Relaxed structures: Ni5Ge

Films of Ni5Ge with (110) faces were cut to different thicknesses. Each has the bulk's composition, and bare surfaces. The in-plane lattice was held at the bulk's, and all atoms relaxed.

Ni5Ge (Cmme), spin-polarized, relaxed in PBEsol:
{"group": "Cmme", "cell": {"a": 4.99, "b": 6.849, "c": 7.544}, "sites": [["Ge", "4g", 0, 0.25, 0.1692], ["Ni", "4a", 0.25, 0, 0], ["Ni", "4g", 0, 0.25, 0.5009], ["Ni", "4g", 0, 0.25, 0.8284], ["Ni", "8l", 0.25, 0, 0.3359]]}

The (110) surface of Ni5Ge (Cmme), 4.0 Å film, spin-polarized, relaxed in r2SCAN:
12
Lattice="7.5452 0 0 0 4.2685 0 0 0 15.0165" pbc="T T F"
Ge 6.3 1.409 6.38
Ni 1.291 1.39 6.529
Ni 3.757 1.41 6.542
Ni 0.042 3.55 6.528
Ni 2.508 3.521 6.546
Ni 5.034 3.55 6.546
Ni 2.511 2.027 8.47
Ni 7.504 2.027 8.489
Ni 5.038 2.055 8.471
Ni 3.788 4.166 8.474
Ni 6.254 4.186 8.488
Ge 1.245 4.168 8.636

The (110) surface of Ni5Ge (Cmme), 4.0 Å film, spin-polarized, relaxed in PBEsol:
12
Lattice="7.5445 0 0 0 4.2369 0 0 0 15.0165" pbc="T T F"
Ge 6.286 1.379 6.419
Ni 1.282 1.369 6.515
Ni 3.753 1.371 6.536
Ni 0.026 3.509 6.534
Ni 5.028 3.497 6.542
Ni 2.507 3.503 6.552
Ni 2.517 2.039 8.474
Ni 5.037 2.033 8.464
Ni 7.519 2.026 8.482
Ni 3.792 4.164 8.481
Ni 6.263 4.167 8.502
Ge 1.259 4.156 8.598

The (110) surface of Ni5Ge (Cmme), 6.0 Å film, spin-polarized, relaxed in r2SCAN:
18
Lattice="7.5452 0 0 0 4.2685 0 0 0 17.0331" pbc="T T F"
Ge 6.297 1.388 6.407
Ni 1.308 1.386 6.524
Ni 3.762 1.367 6.522
Ni 5.01 3.513 6.534
Ni 7.54 3.526 6.525
Ni 2.533 3.495 6.554
Ni 2.53 2.048 8.517
Ni 5.04 2.048 8.517
Ni 7.518 2.048 8.517
Ge 1.216 4.182 8.517
Ni 3.78 4.182 8.517
Ni 6.254 4.182 8.517
Ni 2.533 0.602 10.479
Ni 5.01 0.584 10.499
Ni 7.54 0.571 10.508
Ni 1.308 2.71 10.509
Ni 3.762 2.729 10.511
Ge 6.297 2.708 10.626

The (110) surface of Ni5Ge (Cmme), 6.0 Å film, spin-polarized, relaxed in PBEsol:
18
Lattice="7.5445 0 0 0 4.2369 0 0 0 17.0331" pbc="T T F"
Ge 6.277 1.374 6.443
Ni 1.288 1.369 6.516
Ni 3.755 1.36 6.534
Ni 0.008 3.496 6.529
Ni 2.521 3.483 6.547
Ni 5.021 3.481 6.537
Ni 2.531 2.033 8.517
Ni 5.028 2.033 8.517
Ni 7.53 2.033 8.517
Ge 1.261 4.152 8.517
Ni 3.791 4.152 8.517
Ni 6.258 4.152 8.517
Ni 0.008 0.57 10.504
Ni 2.521 0.583 10.486
Ni 5.021 0.585 10.496
Ni 1.288 2.697 10.517
Ni 3.755 2.706 10.499
Ge 6.277 2.693 10.59

The (110) surface of Ni5Ge (Cmme), 8.1 Å film, spin-polarized, relaxed in r2SCAN:
24
Lattice="7.5452 0 0 0 4.2685 0 0 0 19.0496" pbc="T T F"
Ge 6.29 1.353 6.423
Ni 1.301 1.348 6.506
Ni 3.746 1.338 6.518
Ni 2.524 3.464 6.532
Ni 5.002 3.476 6.528
Ni 7.543 3.496 6.523
Ni 2.529 2.027 8.518
Ni 5.016 2.035 8.526
Ni 7.534 2.026 8.511
Ge 1.238 4.172 8.517
Ni 3.783 4.16 8.506
Ni 6.252 4.164 8.523
Ni 0.011 0.59 10.539
Ni 2.529 0.581 10.523
Ni 5.016 0.59 10.532
Ni 1.293 2.721 10.526
Ni 3.762 2.725 10.543
Ge 6.307 2.713 10.533
Ni 3.799 1.278 12.531
Ni 6.244 1.268 12.544
Ni 0.002 3.389 12.527
Ni 2.543 3.409 12.521
Ni 5.021 3.421 12.518
Ge 1.255 1.263 12.627

The (110) surface of Ni5Ge (Cmme), 8.1 Å film, spin-polarized, relaxed in PBEsol:
24
Lattice="7.5445 0 0 0 4.2369 0 0 0 19.0496" pbc="T T F"
Ge 6.274 1.368 6.438
Ni 3.751 1.348 6.545
Ni 1.282 1.37 6.52
Ni 0.004 3.497 6.521
Ni 2.518 3.478 6.549
Ni 5.011 3.472 6.529
Ni 2.527 2.023 8.53
Ni 5.017 2.023 8.517
Ni 7.539 2.027 8.524
Ni 3.784 4.139 8.519
Ni 6.251 4.144 8.509
Ge 1.265 4.152 8.516
Ni 0.005 0.57 10.526
Ni 2.528 0.574 10.533
Ni 5.017 0.574 10.52
Ni 1.294 2.69 10.54
Ni 3.761 2.695 10.531
Ge 6.279 2.682 10.533
Ni 3.794 1.249 12.505
Ni 6.262 1.227 12.53
Ni 7.54 3.337 12.528
Ni 2.534 3.362 12.521
Ni 5.027 3.356 12.5
Ge 1.27 1.229 12.612
